Computed properties of RaAu2Br6 (Immm)

This crystal was derived from RaAg2Cl6 (Immm; itself a constructed crystal) by replacing Ag by Au, then replacing Cl by Br.

PBEsol: plane-wave DFT (our DFT code), gave the structure
HSE06: hybrid DFT (our DFT code), relaxed for itself
PET-MAD-S 1.6: machine-learned potential, relaxed for itself
r2SCAN: meta-GGA DFT (our DFT code), relaxed for itself

Computing times, on virtual CPUs of a shared AMD EPYC server
Method | k-points | One run
PBEsol (our DFT code) | 6×6×6 | 75 s on 1 CPU
r2SCAN (our DFT code) | 6×6×6 | 74 s on 1 CPU
HSE06 (our DFT code) | 6×6×6 | 43 s on 16 CPUs
HSE06 (VASP) | 6×6×6 | not given
PET-MAD-S 1.6 | n/a | under 1 s on 1 CPU
One run is the wall time to compute the 9-atom cell from scratch, at fixed geometry with those k-points, plus any analysis of its bands, orbitals and charges, which differs between methods. HSE06 (VASP) takes its exact exchange from every second k-point along each axis.

The formation energy's elemental references include the Br2 molecule. HSE06 tends to make a metal's bands too wide and its moments too large, so a GGA is often nearer to measurement. The density of states is a broadened average over interpolated bands, and can be 20% or more from the value at the Fermi level itself.

Property | Method and value
Formation energy (eV/atom) | PBEsol gives −0.919, HSE06 gives −0.913, PET-MAD-S 1.6 gives −1.044, r2SCAN gives −1.047
Volume per atom (Å³) | PBEsol gives 30.88, HSE06 gives 33.80, PET-MAD-S 1.6 gives 32.46, r2SCAN gives 33.15
Bulk modulus (GPa) | PBEsol gives 28, PET-MAD-S 1.6 gives 27
Density of states at E_F (states/eV per atom) | PBEsol gives 0.31, HSE06 gives 0.11, r2SCAN gives 0.16
Shear modulus (GPa) | PBEsol gives 8, PET-MAD-S 1.6 gives 7
Debye temperature from elasticity (K) | PBEsol gives 117, PET-MAD-S 1.6 gives 114

It has no band gap in PBEsol, and the states at the Fermi level are mainly Br p and Au d. It has none in HSE06 either.

At 0 K, PBEsol finds no imaginary vibration at the zone centre, though r2SCAN finds almost no stiffness against one strain.

Orthorhombic, Immm (No. 71), with a = 5.484 Å, b = 6.143 Å, c = 16.500 Å
Br 4i (0, 0, 0.1052), 4i (0, 0, 0.4034), 4j (1/2, 0, 0.2468)
Au 4i (0, 0, 0.2543)
Ra 2b (1/2, 0, 0)